Relaxed surfaces of ThMgC (P4/nmm)

Miller indices refer to the conventional cell with roughly a = 3.8 Å, c = 8.4 Å. A slab's termination, or an adsorbate's site, needn't be the most stable one. Unless it was free, the lattice is the bulk crystal's, which may come from another functional.

A (110) slab (6 C, 6 Mg and 6 Th atoms), relaxed in RPBE:
18
Lattice="5.3504 0 0 0 8.3895 0 0 0 20.9704" pbc="T T F"
Mg 0 3.4 7.617
Mg 2.675 4.99 7.617
C 0 1.117 7.948
Th 2.675 1.233 7.862
Th 0 7.157 7.862
C 2.675 7.273 7.948
C 2.675 1.198 10.485
Th 0 1.336 10.485
Mg 2.675 3.471 10.485
Mg 0 4.919 10.485
Th 2.675 7.053 10.485
C 0 7.192 10.485
C 0 1.117 13.022
C 2.675 7.273 13.022
Th 2.675 1.233 13.108
Th 0 7.157 13.108
Mg 0 3.4 13.354
Mg 2.675 4.99 13.354

A (110) slab with H added as an adsorbate (6 C, 1 H, 6 Mg and 6 Th atoms), relaxed in RPBE with the first 12 atoms held:
19
Lattice="5.3504 0 0 0 8.3895 0 0 0 20.9704" pbc="T T F"
Mg 0 3.4 6.367
Mg 2.675 4.99 6.367
Th 2.675 1.233 6.612
Th 0 7.157 6.612
C 0 1.117 6.698
C 2.675 7.273 6.698
C 2.675 1.198 9.235
Th 0 1.336 9.235
Mg 2.675 3.471 9.235
Mg 0 4.919 9.235
Th 2.675 7.053 9.235
C 0 7.192 9.235
C 0.004 1.13 11.766
C 2.676 7.279 11.801
Th 2.686 1.277 11.863
Th 0.019 7.182 11.858
Mg 2.807 4.975 12.032
Mg 0.078 3.385 12.103
H 1.86 3.476 12.942

A (110) slab with H added as an adsorbate (6 C, 1 H, 6 Mg and 6 Th atoms), relaxed in RPBE with the first 12 atoms held:
19
Lattice="5.3504 0 0 0 8.3895 0 0 0 20.9704" pbc="T T F"
Mg 0 3.4 6.367
Mg 2.675 4.99 6.367
Th 2.675 1.233 6.612
Th 0 7.157 6.612
C 0 1.117 6.698
C 2.675 7.273 6.698
C 2.675 1.198 9.235
Th 0 1.336 9.235
Mg 2.675 3.471 9.235
Mg 0 4.919 9.235
Th 2.675 7.053 9.235
C 0 7.192 9.235
C 0 1.196 11.849
Th 2.675 1.26 11.797
Th 0 7.092 11.794
C 2.675 7.304 11.814
Mg 0 3.531 12.056
Mg 2.675 5.014 12.201
H 0 1.026 12.977

A (110) slab with H added as an adsorbate (6 C, 1 H, 6 Mg and 6 Th atoms), relaxed in RPBE with the first 12 atoms held:
19
Lattice="5.3504 0 0 0 8.3895 0 0 0 20.9704" pbc="T T F"
Mg 0 3.4 6.367
Mg 2.675 4.99 6.367
Th 2.675 1.233 6.612
Th 0 7.157 6.612
C 0 1.117 6.698
C 2.675 7.273 6.698
C 2.675 1.198 9.235
Th 0 1.336 9.235
Mg 2.675 3.471 9.235
Mg 0 4.919 9.235
Th 2.675 7.053 9.235
C 0 7.192 9.235
C 5.342 1.106 11.788
C 2.683 7.284 11.788
Th 2.684 1.234 11.856
Th 5.341 7.155 11.856
Mg 0.047 3.387 12.054
Mg 2.628 5.003 12.054
H 4.013 4.195 13.108

A (110) slab with C added as an adsorbate (7 C, 6 Mg and 6 Th atoms), relaxed in RPBE with the first 12 atoms held:
19
Lattice="5.3504 0 0 0 8.3895 0 0 0 20.9704" pbc="T T F"
Mg 0 3.4 6.367
Mg 2.675 4.99 6.367
Th 2.675 1.233 6.612
Th 0 7.157 6.612
C 0 1.117 6.698
C 2.675 7.273 6.698
C 2.675 1.198 9.235
Th 0 1.336 9.235
Mg 2.675 3.471 9.235
Mg 0 4.919 9.235
Th 2.675 7.053 9.235
C 0 7.192 9.235
C 2.686 7.054 11.675
C 0.021 1.123 11.801
Th 2.684 1.248 11.916
Th 0.012 7.168 11.971
Mg 0.025 3.379 12.125
Mg 2.704 4.872 12.322
C 2.807 7.316 13.003

A (110) slab with O added as an adsorbate (6 C, 6 Mg, 1 O and 6 Th atoms), relaxed in RPBE with the first 12 atoms held:
19
Lattice="5.3504 0 0 0 8.3895 0 0 0 20.9704" pbc="T T F"
Mg 0 3.4 6.367
Mg 2.675 4.99 6.367
Th 2.675 1.233 6.612
Th 0 7.157 6.612
C 0 1.117 6.698
C 2.675 7.273 6.698
C 2.675 1.198 9.235
Th 0 1.336 9.235
Mg 2.675 3.471 9.235
Mg 0 4.919 9.235
Th 2.675 7.053 9.235
C 0 7.192 9.235
C 0.042 1.115 11.742
C 2.68 7.225 11.789
Th 2.65 1.296 11.937
Th 5.313 7.175 11.859
Mg 2.52 4.975 12.028
Mg 5.13 3.347 12.086
O 3.254 3.302 12.784

A (110) slab with N added as an adsorbate (6 C, 6 Mg, 1 N and 6 Th atoms), relaxed in RPBE with the first 12 atoms held:
19
Lattice="5.3504 0 0 0 8.3895 0 0 0 20.9704" pbc="T T F"
Mg 0 3.4 6.367
Mg 2.675 4.99 6.367
Th 2.675 1.233 6.612
Th 0 7.157 6.612
C 0 1.117 6.698
C 2.675 7.273 6.698
C 2.675 1.198 9.235
Th 0 1.336 9.235
Mg 2.675 3.471 9.235
Mg 0 4.919 9.235
Th 2.675 7.053 9.235
C 0 7.192 9.235
C 0.065 1.141 11.742
C 2.752 7.108 11.672
Th 2.686 1.224 11.921
Th 5.324 7.187 11.933
Mg 2.684 4.868 11.992
Mg 0.022 3.377 12.103
N 3.103 7.58 12.94

A (110) slab with N added as an adsorbate (6 C, 6 Mg, 1 N and 6 Th atoms), relaxed in RPBE with the first 12 atoms held:
19
Lattice="5.3504 0 0 0 8.3895 0 0 0 20.9704" pbc="T T F"
Mg 0 3.4 6.367
Mg 2.675 4.99 6.367
Th 2.675 1.233 6.612
Th 0 7.157 6.612
C 0 1.117 6.698
C 2.675 7.273 6.698
C 2.675 1.198 9.235
Th 0 1.336 9.235
Mg 2.675 3.471 9.235
Mg 0 4.919 9.235
Th 2.675 7.053 9.235
C 0 7.192 9.235
C 2.675 7.09 11.647
C 0 1.125 11.759
Th 2.675 1.219 11.918
Th 0 7.195 11.941
Mg 2.675 4.863 12.009
Mg 0 3.375 12.103
N 2.675 7.542 12.952

A (110) slab with N added as an adsorbate (6 C, 6 Mg, 1 N and 6 Th atoms), relaxed in RPBE with the first 12 atoms held:
19
Lattice="5.3504 0 0 0 8.3895 0 0 0 20.9704" pbc="T T F"
Mg 0 3.4 6.367
Mg 2.675 4.99 6.367
Th 2.675 1.233 6.612
Th 0 7.157 6.612
C 0 1.117 6.698
C 2.675 7.273 6.698
C 2.675 1.198 9.235
Th 0 1.336 9.235
Mg 2.675 3.471 9.235
Mg 0 4.919 9.235
Th 2.675 7.053 9.235
C 0 7.192 9.235
N 4.013 4.195 10.665
C 0.028 1.081 11.758
Th 2.682 1.258 11.819
Th 5.344 7.131 11.819
C 2.647 7.308 11.758
Mg 0.052 3.386 11.97
Mg 2.623 5.003 11.97
